Relaxed structures: Fr2NaTlF6

The amount of O in Fr2NaTlF6 was varied, by putting it in place of one F atom in cells of 40 and 10 atoms. In each cell the atoms and the lattice relaxed.

Fr2NaTlF6 (Fm-3m), relaxed in AM05 (VASP):
{"group": "Fm-3m", "cell": {"a": 9.186}, "sites": [["F", "24e", 0, 0, 0.2613], ["Fr", "8c", 0.25, 0.25, 0.25], ["Na", "4a", 0, 0, 0], ["Tl", "4b", 0, 0, 0.5]]}

O substituting for F in Fr2NaTlF6 (Fm-3m), 4.17% O, spin-polarized, relaxed in r2SCAN (our DFT code):
{"group": "P4mm", "cell": {"a": 9.104, "c": 9.126}, "sites": [["F", "1a", 0, 0, 0.2603], ["F", "1a", 0, 0, 0.7405], ["F", "1b", 0.5, 0.5, 0.2636], ["F", "2c", 0, 0.5, 0.239], ["F", "2c", 0, 0.5, 0.7602], ["F", "4e", 0, 0.2399, 0.5009], ["F", "4e", 0, 0.2597, 0.9988], ["F", "4f", 0.2405, 0.5, 0], ["F", "4f", 0.2565, 0.5, 0.4972], ["Fr", "4d", 0.2498, 0.2498, 0.2508], ["Fr", "4d", 0.2499, 0.2499, 0.7492], ["Na", "1a", 0, 0, 0.0003], ["Na", "1b", 0.5, 0.5, 0.009], ["Na", "2c", 0, 0.5, 0.4992], ["O", "1b", 0.5, 0.5, 0.7407], ["Tl", "1a", 0, 0, 0.5001], ["Tl", "1b", 0.5, 0.5, 0.5012], ["Tl", "2c", 0, 0.5, 0.9999]]}

O substituting for F in Fr2NaTlF6 (Fm-3m), 4.17% O, spin-polarized, relaxed in PBEsol (our DFT code):
{"group": "P4mm", "cell": {"a": 9.079, "c": 9.104}, "sites": [["F", "1a", 0, 0, 0.2599], ["F", "1a", 0, 0, 0.7414], ["F", "1b", 0.5, 0.5, 0.2638], ["F", "2c", 0, 0.5, 0.2394], ["F", "2c", 0, 0.5, 0.7596], ["F", "4e", 0, 0.2403, 0.5015], ["F", "4e", 0, 0.2592, 0.9984], ["F", "4f", 0.2411, 0.5, 0.9999], ["F", "4f", 0.2558, 0.5, 0.4968], ["Fr", "4d", 0.2499, 0.2499, 0.2511], ["Fr", "4d", 0.2505, 0.2505, 0.749], ["Na", "1a", 0, 0, 0.0005], ["Na", "1b", 0.5, 0.5, 0.0088], ["Na", "2c", 0, 0.5, 0.4992], ["O", "1b", 0.5, 0.5, 0.7408], ["Tl", "1a", 0, 0, 0.5003], ["Tl", "1b", 0.5, 0.5, 0.5021], ["Tl", "2c", 0, 0.5, 0.9997]]}

O substituting for F in Fr2NaTlF6 (Fm-3m), 16.7% O, spin-polarized, relaxed in r2SCAN (our DFT code):
10
Lattice="0 4.5207 4.5207 4.6092 0 4.5207 4.6092 4.5207 0" pbc="T T T"
Fr 2.305 2.26 2.26
F 4.64 4.521 2.312
F 4.64 2.312 4.521
O 2.404 4.521 4.521
Tl 4.596 4.521 4.521
F 6.774 4.521 4.521
Na 9.15 4.521 4.521
F 4.64 6.73 4.521
F 4.64 4.521 6.73
Fr 6.914 6.781 6.781

O substituting for F in Fr2NaTlF6 (Fm-3m), 16.7% O, spin-polarized, relaxed in PBEsol (our DFT code):
10
Lattice="0 4.5012 4.5012 4.5899 0 4.5012 4.5899 4.5012 0" pbc="T T T"
Fr 2.294 2.251 2.251
F 4.625 4.501 2.293
F 4.625 2.293 4.501
O 2.387 4.501 4.501
Tl 4.567 4.501 4.501
F 6.745 4.501 4.501
Na 9.113 4.501 4.501
F 4.625 6.709 4.501
F 4.625 4.501 6.709
Fr 6.884 6.752 6.752

O substituting for F in Fr2NaTlF6 (Fm-3m), 16.7% O, spin-polarized, relaxed in AM05 (VASP):
10
Lattice="0 4.5563 4.5563 4.644 0 4.5563 4.644 4.5563 0" pbc="T T T"
Fr 2.321 2.278 2.278
F 4.676 4.556 2.338
F 4.676 2.338 4.556
O 2.443 4.556 4.556
Tl 4.627 4.556 4.556
F 6.808 4.556 4.556
Na 9.217 4.556 4.556
F 4.676 6.775 4.556
F 4.676 4.556 6.775
Fr 6.965 6.834 6.834
